Relaxed structures: Pnma ScAlO3(100) on P42/nmc HfO2(100)

1 cell of ScAlO3(100) on 2 of HfO2(100), with [001] along [001]; the film is strained by +4.6% and −0.8% in the plane and −0.9% along its normal. The learned potential PET-MAD placed the film on the substrate, for up to three pairs of terminations. DFT then relaxed up to 6 Å on each side of the interface, with the rest of the substrate held and the rest of the film rigid, and the same atoms of each slab alone.

The interface (14 Al, 22 Hf, 86 O and 14 Sc atoms), relaxed in r2SCAN+rVV10:
136
Lattice="0 5.1523 0 -7.1284 0 0 0 0 50.4" pbc="T T F"
O -5.346 0.911 6.63
O -1.782 0.911 6.63
O -5.348 3.343 6.695
O -1.783 3.343 6.695
Hf -3.565 2.046 6.97
Hf -0.001 2.046 6.97
Hf -5.346 4.676 8.234
Hf -1.782 4.676 8.234
O -7.127 0.693 8.482
O -3.563 0.693 8.482
O -3.565 3.313 8.529
O -0.001 3.313 8.529
O -5.348 4.135 10.295
O -1.784 4.135 10.295
O -5.346 1.568 10.451
O -1.782 1.568 10.451
Hf -7.126 2.522 10.461
Hf -3.562 2.522 10.461
Hf -5.346 0 12.134
Hf -1.782 0 12.134
O -3.564 1.038 12.134
O 0 1.038 12.134
O -3.564 3.615 12.134
O 0 3.615 12.134
O -5.346 1.538 13.916
O -1.782 1.538 13.916
Hf -3.564 2.576 13.916
Hf 0 2.576 13.916
O -5.346 4.114 13.916
O -1.782 4.114 13.916
Hf -5.346 0 15.699
Hf -1.782 0 15.699
O -3.564 1.038 15.699
O 0 1.038 15.699
O -3.564 3.615 15.699
O 0 3.615 15.699
O -5.346 1.538 17.481
O -1.782 1.538 17.481
Hf -3.564 2.576 17.481
Hf 0 2.576 17.481
O -5.346 4.114 17.481
O -1.782 4.114 17.481
Hf -5.346 0 19.263
Hf -1.782 0 19.263
O -3.564 1.038 19.263
O 0 1.038 19.263
O -3.564 3.615 19.263
O 0 3.615 19.263
O -1.782 1.601 20.918
Hf -7.127 2.542 20.982
Hf -3.566 2.542 20.981
O -5.347 4.112 21.037
O -5.346 1.519 21.107
O -1.782 4.159 21.096
O -7.103 3.517 22.812
O -3.589 3.518 22.811
O -3.453 0.894 22.938
O -0.111 0.895 22.937
Hf -5.346 4.895 23.001
Hf -1.782 4.802 23.068
Hf -7.051 2.286 24.472
Hf -3.642 2.287 24.471
O -5.346 3.556 24.543
O -1.783 3.449 24.583
O -5.347 1.053 24.666
O -1.78 0.992 25.134
O -6.916 2.381 26.573
O -3.776 2.38 26.572
Sc -1.782 1.508 27.057
O -5.345 4.529 27.225
Sc -5.346 1.312 27.577
Al -7.038 3.902 27.582
Al -3.654 3.9 27.583
O -1.781 3.545 27.652
O -3.187 0.421 28.322
O -0.378 0.422 28.322
O -6.746 3.022 29.124
O -3.949 3.019 29.124
O -5.347 0.793 29.742
Sc -1.779 4.014 29.718
Al -7.11 1.387 29.987
Al -3.582 1.384 29.986
O -1.782 1.965 30.215
Sc -5.346 3.906 30.383
O -3.139 4.974 31.016
O -0.423 4.979 31.018
O -6.693 2.396 31.596
O -3.99 2.38 31.6
Sc -1.789 1.31 32.279
O -5.342 4.572 32.376
Al -3.564 3.966 32.607
Al -0.001 3.966 32.607
O -1.788 3.357 32.836
Sc -5.344 1.468 32.93
O -3.139 0.4 33.614
O -0.433 0.387 33.614
O -6.704 2.975 34.186
O -4 2.963 34.186
Sc -1.779 4.047 34.869
O -5.352 0.782 34.965
Al -3.565 1.391 35.194
Al 0 1.392 35.194
O -1.777 1.998 35.424
Sc -5.353 3.885 35.521
O -3.129 4.971 36.205
O -0.426 4.958 36.201
O -6.693 2.396 36.773
O -3.99 2.38 36.776
Sc -1.789 1.31 37.456
O -5.342 4.572 37.553
Al -3.564 3.966 37.784
Al -0.001 3.966 37.784
O -1.788 3.357 38.013
Sc -5.344 1.468 38.107
O -3.139 0.4 38.791
O -0.433 0.387 38.791
O -6.701 2.943 39.352
O -3.999 2.946 39.353
Sc -1.783 4.03 40.012
O -5.349 0.806 40.231
Al -3.536 1.397 40.387
Al -0.033 1.396 40.385
O -1.784 2.009 40.651
Sc -5.351 3.822 40.713
O -3.165 4.927 41.274
O -0.402 4.926 41.274
O -6.716 2.451 41.996
O -3.98 2.451 41.997
Sc -1.787 1.454 42.843
O -5.349 4.366 42.834
Al -3.445 4.114 42.853
Al -0.123 4.113 42.854
Sc -5.35 1.206 43.112
O -1.784 3.423 43.294
O -3.402 0.556 43.764
O -0.168 0.556 43.766

The strained slab of Pnma ScAlO3(100) alone (14 Al, 42 O and 14 Sc atoms), relaxed in r2SCAN+rVV10:
70
Lattice="0 5.1523 0 -7.1284 0 0 0 0 30.24" pbc="T T F"
O -6.969 2.224 6.56
O -3.725 2.223 6.563
O -5.346 4.5 7.025
Sc -1.783 1.572 7.205
Sc -5.349 1.326 7.466
O -1.783 3.571 7.476
Al -7.005 3.818 7.459
Al -3.688 3.817 7.461
O -3.151 0.324 8.323
O -0.412 0.325 8.32
O -6.729 3.001 9.039
O -3.963 3.001 9.041
Sc -1.781 4.1 9.594
O -5.346 0.765 9.66
Al -7.096 1.378 9.925
Al -3.596 1.375 9.923
O -1.781 1.971 10.072
Sc -5.346 3.898 10.307
O -3.13 4.981 10.959
O -0.432 4.985 10.96
O -6.693 2.39 11.521
O -3.989 2.375 11.524
Sc -1.788 1.305 12.204
O -5.341 4.567 12.301
Al -3.564 3.961 12.532
Al -0.001 3.961 12.532
O -1.788 3.352 12.761
Sc -5.343 1.463 12.855
O -3.139 0.395 13.539
O -0.433 0.382 13.539
O -6.704 2.97 14.111
O -4 2.958 14.111
Sc -1.779 4.042 14.794
O -5.351 0.777 14.89
Al -3.565 1.386 15.119
Al 0 1.387 15.119
O -1.777 1.993 15.349
Sc -5.352 3.88 15.446
O -3.128 4.965 16.13
O -0.426 4.953 16.126
O -6.693 2.39 16.698
O -3.989 2.375 16.701
Sc -1.788 1.305 17.381
O -5.341 4.567 17.478
Al -3.564 3.961 17.709
Al -0.001 3.961 17.708
O -1.788 3.352 17.938
Sc -5.343 1.463 18.032
O -3.139 0.395 18.716
O -0.433 0.382 18.716
O -6.701 2.938 19.277
O -3.998 2.941 19.278
Sc -1.783 4.025 19.937
O -5.349 0.801 20.156
Al -3.535 1.393 20.312
Al -0.033 1.391 20.31
O -1.783 2.004 20.576
Sc -5.351 3.817 20.638
O -3.165 4.922 21.199
O -0.402 4.921 21.199
O -6.716 2.446 21.921
O -3.979 2.446 21.922
Sc -1.786 1.449 22.768
Al -3.445 4.109 22.778
Al -0.123 4.108 22.779
O -5.349 4.361 22.759
Sc -5.35 1.201 23.037
O -1.784 3.418 23.219
O -3.402 0.551 23.689
O -0.168 0.551 23.691
